Relaxed surfaces of VNi2 (Immm)

Miller indices refer to the conventional cell with roughly a = 2.5 Å, b = 3.5 Å, c = 7.6 Å. A slab's termination, or an adsorbate's site, needn't be the most stable one. Unless it was free, the lattice is the bulk crystal's, which may come from another functional.

A (010) slab (18 Ni and 9 V atoms), relaxed in r2SCAN:
27
Lattice="2.501 0 0 0 7.535 0 0 0 28.6956" pbc="T T F"
Ni 0 2.471 7.286
Ni 0 5.064 7.286
V 0 0 7.398
V 1.251 3.768 9.024
Ni 1.251 1.272 9.05
Ni 1.251 6.263 9.05
V 0 0 10.827
Ni 0 2.504 10.815
Ni 0 5.031 10.815
Ni 1.251 1.271 12.581
V 1.251 3.768 12.583
Ni 1.251 6.264 12.581
V 0 0 14.348
Ni 0 2.499 14.348
Ni 0 5.036 14.348
Ni 1.251 1.271 16.115
V 1.251 3.768 16.113
Ni 1.251 6.264 16.115
V 0 0 17.869
Ni 0 2.504 17.88
Ni 0 5.031 17.88
Ni 1.251 1.272 19.645
Ni 1.251 6.263 19.645
V 1.251 3.768 19.671
V 0 0 21.298
Ni 0 2.471 21.409
Ni 0 5.064 21.409
